Relaxed structures from a DFT study of SiCl4 adsorbed on chlorinated rutile TiO2(110), with 2.6 terminal Cl and 2.6 bridging Cl per nm²

They can include metastable forms and reference structures, such as a clean host or a free molecule. Learned potentials proposed many of the starting structures, and made any amorphous part.

A slab (Cl10H12O75SiTi36), relaxed in r2SCAN+rVV10 with the first 54 atoms held:
134
Lattice="10.9719 0 0 3.3121 10.4601 0 0 0 32" pbc="T T F"
H 0.694 0.504 5
H 3.074 2.247 5
H 5.455 3.991 5
H 7.835 5.734 5
H 10.216 7.477 5
H 12.597 9.221 5
H 6.2 1.511 5.433
O 2.484 1.582 5.391
O 4.865 3.325 5.391
H 8.581 3.255 5.433
H 10.962 4.998 5.433
O 7.245 5.068 5.391
H 2.371 6.741 5.433
O 9.626 6.812 5.391
H 4.751 8.485 5.433
O 12.007 8.555 5.391
H 7.132 10.228 5.433
O 3.415 10.299 5.391
O 6.676 0.872 6.001
O 9.057 2.615 6.001
O 11.438 4.358 6.001
O 2.846 6.102 6.001
O 5.227 7.845 6.001
O 7.608 9.588 6.001
Ti 0 0 7.27
Ti 5.486 0 7.27
O 9.032 0.152 7.27
O 4.321 1.591 7.27
Ti 2.381 1.743 7.27
Ti 7.867 1.743 7.27
O 11.413 1.895 7.27
O 6.701 3.335 7.27
Ti 4.761 3.487 7.27
Ti 10.247 3.487 7.27
O 2.821 3.639 7.27
O 9.082 5.078 7.27
Ti 1.656 5.23 7.27
Ti 7.142 5.23 7.27
O 5.202 5.382 7.27
O 11.463 6.821 7.27
Ti 4.037 6.973 7.27
Ti 9.523 6.973 7.27
O 7.583 7.125 7.27
O 2.871 8.565 7.27
Ti 6.417 8.717 7.27
Ti 11.903 8.717 7.27
O 9.963 8.869 7.27
O 5.252 10.308 7.27
O 6.676 0.872 8.538
O 9.057 2.615 8.538
O 11.438 4.358 8.538
O 2.846 6.102 8.538
O 5.227 7.845 8.538
O 7.608 9.588 8.538
O 2.425 1.748 9.296
O 4.77 3.462 9.299
O 7.155 5.21 9.268
O 9.553 6.973 9.279
O 11.915 8.707 9.288
O 3.332 10.452 9.277
Ti 1.275 0.9 10.447
Ti 8.358 6.098 10.365
O 8.628 0.717 10.536
O 10.996 2.453 10.53
O 2.416 4.202 10.542
Ti 5.884 4.289 10.491
O 9.503 4.496 10.537
O 4.802 5.944 10.529
O 11.891 6.245 10.533
O 7.19 7.685 10.525
O 3.307 7.991 10.538
O 9.563 9.435 10.545
Ti 7.625 9.566 10.534
Ti 13.102 9.563 10.481
O 5.69 9.729 10.539
Ti 6.679 0.87 10.573
O 4.764 1.008 10.575
Ti 9.085 2.601 10.552
O 7.134 2.751 10.551
Ti 11.451 4.362 10.591
Ti 2.867 6.081 10.555
Ti 10.807 7.884 10.614
Ti 3.572 2.603 10.731
Ti 5.237 7.835 10.651
O 0.006 0 11.774
O 2.373 1.717 11.836
O 4.794 3.496 11.844
O 7.179 5.231 11.773
O 9.532 6.964 11.815
O 11.926 8.716 11.819
O 11.453 4.362 12.497
O 2.852 6.092 12.493
O 5.249 7.831 12.542
O 7.615 9.558 12.514
O 6.709 0.866 12.585
O 9.06 2.598 12.566
Ti 7.156 5.223 13.539
Ti 3.321 10.451 13.545
Ti 9.552 6.964 13.619
Ti 7.889 1.746 13.687
O 11.405 1.86 13.815
O 6.749 3.349 13.845
O 5.261 5.394 13.796
Ti 3.941 6.891 13.802
O 2.894 8.584 13.818
Ti 6.471 8.737 13.825
O 5.216 10.272 13.816
O 9.063 0.152 13.866
O 4.336 1.599 13.871
O 2.856 3.598 13.861
Ti 10.393 3.574 13.859
O 9.088 5.089 13.853
O 11.441 6.828 13.881
O 7.6 7.089 13.859
O 9.977 8.839 13.888
Ti 8.694 10.392 13.896
Ti 2.373 1.722 14.029
Ti 4.785 3.501 14.037
Ti 1.7 5.219 13.951
Ti 11.925 8.713 14.067
O 11.484 4.349 15.026
O 2.87 6.093 15.009
O 7.579 9.566 15.01
Cl 6.647 0.837 15.651
Cl 9.117 2.642 15.652
Cl 5.225 7.826 15.665
Cl 2.242 1.609 16.237
Cl 4.879 3.702 16.244
Cl 12.084 8.706 16.279
Cl 8.98 6.921 16.573
Cl 11.713 5.486 17.907
Si 9.885 6.218 18.286
Cl 8.683 4.772 19.015
Cl 9.99 7.768 19.569

A slab (Cl10H12O75SiTi36), relaxed in r2SCAN+rVV10 with the first 54 atoms held:
134
Lattice="10.9719 0 0 3.3121 10.4601 0 0 0 32" pbc="T T F"
H 0.694 0.504 5
H 3.074 2.247 5
H 5.455 3.991 5
H 7.835 5.734 5
H 10.216 7.477 5
H 12.597 9.221 5
H 6.2 1.511 5.433
O 2.484 1.582 5.391
O 4.865 3.325 5.391
H 8.581 3.255 5.433
H 10.962 4.998 5.433
O 7.245 5.068 5.391
H 2.371 6.741 5.433
O 9.626 6.812 5.391
H 4.751 8.485 5.433
O 12.007 8.555 5.391
H 7.132 10.228 5.433
O 3.415 10.299 5.391
O 6.676 0.872 6.001
O 9.057 2.615 6.001
O 11.438 4.358 6.001
O 2.846 6.102 6.001
O 5.227 7.845 6.001
O 7.608 9.588 6.001
Ti 0 0 7.27
Ti 5.486 0 7.27
O 9.032 0.152 7.27
O 4.321 1.591 7.27
Ti 2.381 1.743 7.27
Ti 7.867 1.743 7.27
O 11.413 1.895 7.27
O 6.701 3.335 7.27
Ti 4.761 3.487 7.27
Ti 10.247 3.487 7.27
O 2.821 3.639 7.27
O 9.082 5.078 7.27
Ti 1.656 5.23 7.27
Ti 7.142 5.23 7.27
O 5.202 5.382 7.27
O 11.463 6.821 7.27
Ti 4.037 6.973 7.27
Ti 9.523 6.973 7.27
O 7.583 7.125 7.27
O 2.871 8.565 7.27
Ti 6.417 8.717 7.27
Ti 11.903 8.717 7.27
O 9.963 8.869 7.27
O 5.252 10.308 7.27
O 6.676 0.872 8.538
O 9.057 2.615 8.538
O 11.438 4.358 8.538
O 2.846 6.102 8.538
O 5.227 7.845 8.538
O 7.608 9.588 8.538
O 0.03 0.001 9.267
O 2.417 1.744 9.3
O 4.764 3.456 9.296
O 7.164 5.218 9.278
O 9.547 6.969 9.288
O 11.909 8.702 9.277
Ti 5.911 4.309 10.445
Ti 13.111 9.572 10.362
O 8.629 0.708 10.529
Ti 1.296 0.928 10.493
O 10.999 2.453 10.538
O 7.138 2.75 10.546
O 2.417 4.202 10.544
O 9.503 4.487 10.543
O 4.801 5.946 10.526
Ti 8.359 6.119 10.486
O 11.895 6.247 10.533
O 7.182 7.687 10.531
O 3.298 7.993 10.531
O 9.566 9.437 10.544
Ti 7.61 9.593 10.532
O 5.688 9.732 10.54
Ti 6.7 0.847 10.572
O 4.767 1.009 10.574
Ti 9.071 2.621 10.552
Ti 11.463 4.346 10.596
Ti 2.859 6.095 10.555
Ti 5.237 7.831 10.648
Ti 10.669 7.777 10.609
Ti 3.603 2.622 10.733
O 2.383 1.721 11.845
O 4.803 3.501 11.837
O 7.168 5.215 11.776
O 9.533 6.96 11.815
O 11.924 8.72 11.813
O 14.274 10.448 11.772
O 11.46 4.367 12.503
O 2.853 6.099 12.495
O 5.238 7.838 12.538
O 7.614 9.568 12.508
O 6.721 0.869 12.584
O 9.064 2.584 12.571
Ti 7.165 5.225 13.547
Ti 3.329 10.452 13.538
Ti 11.9 8.717 13.613
Ti 7.89 1.754 13.699
O 11.41 1.862 13.818
O 9.083 5.077 13.846
O 5.266 5.395 13.795
Ti 3.943 6.901 13.804
O 7.579 7.085 13.832
O 2.879 8.579 13.831
Ti 6.478 8.736 13.814
O 5.219 10.274 13.816
O 9.062 0.13 13.893
O 4.341 1.6 13.876
O 6.752 3.344 13.854
O 2.855 3.598 13.865
Ti 10.397 3.581 13.861
O 11.474 6.861 13.9
O 9.997 8.86 13.856
Ti 8.69 10.404 13.889
Ti 2.374 1.725 14.042
Ti 4.784 3.513 14.031
Ti 1.7 5.23 13.957
Ti 9.536 6.967 14.069
O 11.482 4.363 15.033
O 2.884 6.092 15.011
O 7.586 9.562 14.999
Cl 6.664 0.802 15.659
Cl 9.123 2.638 15.653
Cl 5.237 7.826 15.663
Cl 2.244 1.603 16.248
Cl 4.878 3.697 16.238
Cl 9.414 6.965 16.28
Cl 12.463 8.954 16.633
Cl 12.476 5.824 17.859
Si 12.622 7.773 18.311
Cl 3.451 8.173 19.128
Cl 11.14 8.318 19.564

A slab (Cl10H12O75SiTi36), relaxed in r2SCAN+rVV10 with the first 54 atoms held:
134
Lattice="10.9719 0 0 3.3121 10.4601 0 0 0 32" pbc="T T F"
H 0.694 0.504 5
H 3.074 2.247 5
H 5.455 3.991 5
H 7.835 5.734 5
H 10.216 7.477 5
H 12.597 9.221 5
H 6.2 1.511 5.433
O 2.484 1.582 5.391
O 4.865 3.325 5.391
H 8.581 3.255 5.433
H 10.962 4.998 5.433
O 7.245 5.068 5.391
H 2.371 6.741 5.433
O 9.626 6.812 5.391
H 4.751 8.485 5.433
O 12.007 8.555 5.391
H 7.132 10.228 5.433
O 3.415 10.299 5.391
O 6.676 0.872 6.001
O 9.057 2.615 6.001
O 11.438 4.358 6.001
O 2.846 6.102 6.001
O 5.227 7.845 6.001
O 7.608 9.588 6.001
Ti 0 0 7.27
Ti 5.486 0 7.27
O 9.032 0.152 7.27
O 4.321 1.591 7.27
Ti 2.381 1.743 7.27
Ti 7.867 1.743 7.27
O 11.413 1.895 7.27
O 6.701 3.335 7.27
Ti 4.761 3.487 7.27
Ti 10.247 3.487 7.27
O 2.821 3.639 7.27
O 9.082 5.078 7.27
Ti 1.656 5.23 7.27
Ti 7.142 5.23 7.27
O 5.202 5.382 7.27
O 11.463 6.821 7.27
Ti 4.037 6.973 7.27
Ti 9.523 6.973 7.27
O 7.583 7.125 7.27
O 2.871 8.565 7.27
Ti 6.417 8.717 7.27
Ti 11.903 8.717 7.27
O 9.963 8.869 7.27
O 5.252 10.308 7.27
O 6.676 0.872 8.538
O 9.057 2.615 8.538
O 11.438 4.358 8.538
O 2.846 6.102 8.538
O 5.227 7.845 8.538
O 7.608 9.588 8.538
O 0.03 0.001 9.267
O 2.417 1.745 9.3
O 4.764 3.456 9.296
O 7.164 5.218 9.278
O 9.546 6.969 9.288
O 11.909 8.703 9.277
Ti 5.91 4.31 10.445
Ti 13.111 9.573 10.362
O 8.629 0.708 10.529
Ti 1.297 0.928 10.493
O 10.999 2.453 10.538
O 7.138 2.751 10.546
O 2.417 4.203 10.544
O 9.503 4.488 10.543
O 4.801 5.947 10.526
Ti 8.359 6.118 10.486
O 11.895 6.248 10.533
O 7.182 7.688 10.531
O 3.298 7.994 10.531
O 9.566 9.437 10.544
Ti 7.611 9.593 10.532
O 5.688 9.732 10.54
Ti 6.7 0.848 10.572
O 4.766 1.01 10.574
Ti 9.072 2.622 10.552
Ti 11.464 4.346 10.596
Ti 2.858 6.097 10.555
Ti 5.238 7.832 10.649
Ti 10.668 7.777 10.609
Ti 3.603 2.623 10.733
O 2.384 1.722 11.845
O 4.803 3.501 11.838
O 7.168 5.215 11.777
O 9.533 6.96 11.815
O 11.924 8.721 11.812
O 14.275 10.448 11.772
O 11.46 4.368 12.503
O 2.853 6.1 12.495
O 5.238 7.839 12.539
O 7.614 9.569 12.508
O 6.721 0.869 12.584
O 9.064 2.586 12.571
Ti 7.165 5.226 13.548
Ti 3.33 10.452 13.538
Ti 11.899 8.72 13.612
Ti 7.89 1.755 13.699
O 11.41 1.863 13.818
O 9.084 5.077 13.846
O 5.266 5.396 13.796
Ti 3.943 6.903 13.804
O 7.58 7.085 13.834
O 2.879 8.58 13.832
Ti 6.479 8.736 13.816
O 5.219 10.275 13.817
O 9.062 0.131 13.892
O 4.341 1.601 13.876
O 6.752 3.345 13.854
O 2.855 3.599 13.866
Ti 10.398 3.581 13.862
O 11.474 6.862 13.9
O 9.997 8.861 13.855
Ti 8.689 10.406 13.888
Ti 2.374 1.726 14.043
Ti 4.783 3.514 14.031
Ti 1.699 5.231 13.958
Ti 9.537 6.967 14.07
O 11.482 4.364 15.034
O 2.884 6.092 15.011
O 7.586 9.562 15
Cl 6.665 0.802 15.658
Cl 9.123 2.638 15.653
Cl 5.235 7.828 15.664
Cl 2.244 1.604 16.249
Cl 4.878 3.697 16.238
Cl 9.419 6.966 16.28
Cl 12.477 8.968 16.643
Cl 12.498 5.843 17.874
Si 12.61 7.794 18.328
Cl 3.413 8.219 19.185
Cl 11.093 8.326 19.545
